Relaxed structures: CaSc2CO2

Films of CaSc2CO2 with (100) faces were cut to different thicknesses. Each has the bulk's composition, and bare surfaces. Indices refer to the conventional cell of the ordered crystal (I4/mmm). The in-plane lattice was held at the bulk's, and all atoms relaxed.

The (100) surface of CaSc2CO2 (I4/mmm), 3.9 Å film, relaxed in PBE (GPAW):
12
Lattice="11.9175 0 0 0 3.9097 0 0 0 14.9552" pbc="T T F"
Ca 0 1.955 5.533
O 3.546 0 6.658
O 8.371 0 6.658
C 0 0 6.75
Sc 4.118 1.955 7.166
Sc 7.8 1.955 7.166
Sc 1.841 0 7.789
Sc 10.077 0 7.789
C 5.959 1.955 8.205
O 2.413 1.955 8.297
O 9.505 1.955 8.297
Ca 5.959 0 9.422

The (100) surface of CaSc2CO2 (I4/mmm), 5.9 Å film, relaxed in PBE (GPAW):
18
Lattice="11.9175 0 0 0 3.9097 0 0 0 16.9104" pbc="T T F"
O 3.11 0 6.53
O 8.807 0 6.53
Sc 3.92 1.955 6.494
Sc 7.997 1.955 6.494
Ca 0 1.955 6.818
C 5.959 1.955 6.814
C 0 0 8.455
Sc 2.308 0 8.455
Ca 5.959 0 8.455
Sc 9.61 0 8.455
O 2.97 1.955 8.455
O 8.947 1.955 8.455
Ca 0 1.955 10.092
C 5.959 1.955 10.096
O 3.11 0 10.381
O 8.807 0 10.381
Sc 3.92 1.955 10.416
Sc 7.997 1.955 10.416
